Relaxed crystal structures

Mg2SiO4 (Pbam), relaxed in HSE06:
{"group": "Pbam", "cell": {"a": 4.981, "b": 8.785, "c": 2.8}, "sites": [["Mg", "4g", 0.0632, 0.3154, 0], ["Si", "2b", 0, 0, 0.5], ["O", "4g", 0.224, 0.0506, 0], ["O", "4h", 0.1396, 0.8176, 0.5]]}

Ca2SnO4 (Fd-3m), relaxed in HSE06:
{"group": "Fd-3m", "origin": 2, "cell": {"a": 9.29}, "sites": [["Ca", "16c", 0, 0, 0], ["Sn", "8b", 0.375, 0.375, 0.375], ["O", "32e", 0.2521, 0.2521, 0.2521]]}

Mg2SnO4 (Pbam), relaxed in HSE06:
{"group": "Pbam", "cell": {"a": 5.143, "b": 9.814, "c": 3.067}, "sites": [["Mg", "4g", 0.0184, 0.2879, 0], ["Sn", "2b", 0, 0, 0.5], ["O", "4g", 0.2079, 0.0889, 0], ["O", "4h", 0.221, 0.8252, 0.5]]}

Ca2SiO4 (Pbam), relaxed in HSE06:
{"group": "Pbam", "cell": {"a": 5.6, "b": 9.159, "c": 3.009}, "sites": [["Ca", "4g", 0.0771, 0.3196, 0], ["Si", "2b", 0, 0, 0.5], ["O", "4g", 0.2055, 0.0501, 0], ["O", "4h", 0.1164, 0.8275, 0.5]]}
